Relaxed crystal structures

Cu2ZnSiTe3S (P1), relaxed in r2SCAN:
{"group": "P1", "cell": {"a": 5.813, "b": 5.809, "c": 7.097, "alpha": 65.38, "beta": 65.49, "gamma": 90.42}, "sites": [["Cu", "1a", 0.011, 0.011, 0.022], ["Cu", "1a", 0.789, 0.2321, 0.4773], ["Zn", "1a", 0.2354, 0.7753, 0.4873], ["Si", "1a", 0.4719, 0.4707, 0.0146], ["S", "1a", 0.1377, 0.1391, 0.2399], ["Te", "1a", 0.6185, 0.6052, 0.2548], ["Te", "1a", 0.3769, 0.8741, 0.7568], ["Te", "1a", 0.862, 0.3609, 0.7569]]}

CuBeGaSe3 (Cc), relaxed in r2SCAN:
{"group": "Cc", "cell": {"a": 6.689, "b": 11.509, "c": 6.691, "beta": 110.07}, "sites": [["Cu", "4a", 0, 0.7532, 0], ["Be", "4a", -0.0078, 0.0808, 0.0008], ["Ga", "4a", 0.0009, 0.4101, 0.0071], ["Se", "4a", 0.3563, 0.084, 0.1169], ["Se", "4a", 0.3867, 0.4243, 0.1398], ["Se", "4a", 0.3791, 0.7369, 0.1203]]}
